Relaxed structures from a DFT study of CHCCO adsorbed on Cu(111)

They can include metastable forms and reference structures, such as a clean host or a free molecule. Learned potentials proposed many of the starting structures, and made any amorphous part.

A slab (C3Cu64HO), relaxed in rev-vdW-DF2 with the first 32 atoms held:
69
Lattice="10.2041 0 0 -5.102 8.837 0 0 0 25" pbc="T T F"
Cu 1.276 0.736 6
Cu 3.826 0.736 6
Cu 6.378 0.736 6
Cu 8.929 0.736 6
Cu 0 2.946 6
Cu 2.551 2.946 6
Cu 5.102 2.946 6
Cu 7.653 2.946 6
Cu -1.276 5.155 6
Cu 1.275 5.155 6
Cu 3.826 5.155 6
Cu 6.378 5.155 6
Cu -2.551 7.364 6
Cu 0 7.364 6
Cu 2.551 7.364 6
Cu 5.102 7.364 6
Cu 0 0 8.083
Cu 2.551 0 8.083
Cu 5.102 0 8.083
Cu 7.653 0 8.083
Cu -1.276 2.209 8.083
Cu 1.275 2.209 8.083
Cu 3.826 2.209 8.083
Cu 6.378 2.209 8.083
Cu -2.551 4.418 8.083
Cu 0 4.418 8.083
Cu 2.551 4.418 8.083
Cu 5.102 4.418 8.083
Cu -3.827 6.628 8.083
Cu -1.276 6.628 8.083
Cu 1.276 6.628 8.083
Cu 3.826 6.628 8.083
Cu 5.076 1.485 10.146
Cu 6.357 3.703 10.142
Cu -2.589 5.909 10.132
Cu -3.862 8.114 10.13
Cu -1.315 8.111 10.128
Cu 1.25 8.123 10.147
Cu 3.802 8.119 10.145
Cu -0.021 1.511 10.168
Cu 2.52 1.503 10.169
Cu 7.632 1.494 10.154
Cu -1.274 3.694 10.164
Cu 1.27 3.707 10.167
Cu 3.793 3.69 10.15
Cu -0.012 5.902 10.17
Cu 2.512 5.904 10.162
Cu 5.042 5.895 10.174
Cu 1.239 0.716 12.187
Cu 3.817 0.719 12.198
Cu 6.359 0.766 12.218
Cu 8.903 0.771 12.204
Cu 5.109 2.949 12.196
Cu 7.635 2.974 12.209
Cu -1.353 5.206 12.186
Cu 6.327 5.175 12.2
Cu -2.605 7.383 12.207
Cu -0.063 7.434 12.199
Cu 2.52 7.431 12.202
Cu 5.059 7.378 12.198
Cu 2.61 2.859 12.295
Cu 0.01 2.985 12.271
Cu 3.74 5.159 12.271
Cu 1.181 5.315 12.31
C 2.514 4.418 13.657
C 1.256 3.739 13.764
H 2.999 4.688 14.606
C 0.564 3.368 14.842
O -0.101 3.02 15.738

A slab (C3Cu64HO), relaxed in rev-vdW-DF2 with the first 32 atoms held:
69
Lattice="10.2041 0 0 -5.102 8.837 0 0 0 25" pbc="T T F"
Cu 1.276 0.736 6
Cu 3.826 0.736 6
Cu 6.378 0.736 6
Cu 8.929 0.736 6
Cu 0 2.946 6
Cu 2.551 2.946 6
Cu 5.102 2.946 6
Cu 7.653 2.946 6
Cu -1.276 5.155 6
Cu 1.275 5.155 6
Cu 3.826 5.155 6
Cu 6.378 5.155 6
Cu -2.551 7.364 6
Cu 0 7.364 6
Cu 2.551 7.364 6
Cu 5.102 7.364 6
Cu 0 0 8.083
Cu 2.551 0 8.083
Cu 5.102 0 8.083
Cu 7.653 0 8.083
Cu -1.276 2.209 8.083
Cu 1.275 2.209 8.083
Cu 3.826 2.209 8.083
Cu 6.378 2.209 8.083
Cu -2.551 4.418 8.083
Cu 0 4.418 8.083
Cu 2.551 4.418 8.083
Cu 5.102 4.418 8.083
Cu -3.827 6.628 8.083
Cu -1.276 6.628 8.083
Cu 1.276 6.628 8.083
Cu 3.826 6.628 8.083
Cu 7.615 1.491 10.132
Cu -1.315 3.693 10.128
Cu 1.25 3.705 10.147
Cu 3.802 3.7 10.145
Cu 6.342 3.695 10.13
Cu -0.026 5.903 10.146
Cu 1.255 8.121 10.142
Cu -0.012 1.483 10.17
Cu 2.512 1.486 10.162
Cu 5.042 1.476 10.174
Cu -2.582 5.921 10.168
Cu 2.53 5.912 10.154
Cu 5.081 5.929 10.168
Cu -3.832 8.125 10.167
Cu -1.309 8.108 10.151
Cu 3.828 8.112 10.164
Cu 6.327 0.756 12.2
Cu 8.851 0.788 12.186
Cu -0.063 3.015 12.2
Cu 2.52 3.012 12.202
Cu 5.059 2.959 12.199
Cu 7.599 2.964 12.207
Cu -1.285 5.138 12.198
Cu 6.34 5.134 12.187
Cu 1.257 5.185 12.218
Cu 3.8 5.189 12.204
Cu 0.006 7.367 12.196
Cu 2.532 7.393 12.209
Cu 3.74 0.741 12.272
Cu 1.182 0.896 12.31
Cu -2.493 7.277 12.294
Cu 5.112 7.403 12.271
C -2.587 8.834 13.658
C -3.846 8.157 13.764
H 3.001 0.262 14.607
C 5.664 7.786 14.841
O 4.998 7.439 15.736

A slab (C3Cu64HO), relaxed in rev-vdW-DF2 with the first 32 atoms held:
69
Lattice="10.2041 0 0 -5.102 8.837 0 0 0 25" pbc="T T F"
Cu 1.276 0.736 6
Cu 3.826 0.736 6
Cu 6.378 0.736 6
Cu 8.929 0.736 6
Cu 0 2.946 6
Cu 2.551 2.946 6
Cu 5.102 2.946 6
Cu 7.653 2.946 6
Cu -1.276 5.155 6
Cu 1.275 5.155 6
Cu 3.826 5.155 6
Cu 6.378 5.155 6
Cu -2.551 7.364 6
Cu 0 7.364 6
Cu 2.551 7.364 6
Cu 5.102 7.364 6
Cu 0 0 8.083
Cu 2.551 0 8.083
Cu 5.102 0 8.083
Cu 7.653 0 8.083
Cu -1.276 2.209 8.083
Cu 1.275 2.209 8.083
Cu 3.826 2.209 8.083
Cu 6.378 2.209 8.083
Cu -2.551 4.418 8.083
Cu 0 4.418 8.083
Cu 2.551 4.418 8.083
Cu 5.102 4.418 8.083
Cu -3.827 6.628 8.083
Cu -1.276 6.628 8.083
Cu 1.276 6.628 8.083
Cu 3.826 6.628 8.083
Cu -0.032 1.492 10.145
Cu 7.618 1.494 10.147
Cu -1.308 3.705 10.138
Cu -2.584 5.908 10.142
Cu -0.033 5.911 10.139
Cu 2.523 5.905 10.149
Cu 5.074 5.905 10.143
Cu -3.856 8.119 10.143
Cu -1.306 8.121 10.138
Cu 1.242 8.121 10.146
Cu 3.795 8.119 10.149
Cu 2.524 1.507 10.173
Cu 5.071 1.51 10.158
Cu 1.26 3.692 10.174
Cu 3.79 3.688 10.18
Cu 6.331 3.696 10.158
Cu 1.219 0.738 12.195
Cu 3.797 0.724 12.18
Cu 6.348 0.75 12.202
Cu 8.888 0.755 12.21
Cu -0.068 2.968 12.2
Cu 7.636 2.969 12.196
Cu -1.316 5.184 12.203
Cu 1.222 5.201 12.192
Cu 3.804 5.213 12.187
Cu 6.355 5.2 12.198
Cu -2.587 7.388 12.206
Cu -0.037 7.385 12.209
Cu 2.511 7.39 12.21
Cu 5.064 7.393 12.21
Cu 2.438 2.961 12.296
Cu 5.104 2.975 12.283
C 4.394 3.086 14.089
O 3.149 3.003 14.268
C 5.283 3.241 15.185
C 6.153 3.377 16.024
H 6.91 3.497 16.772
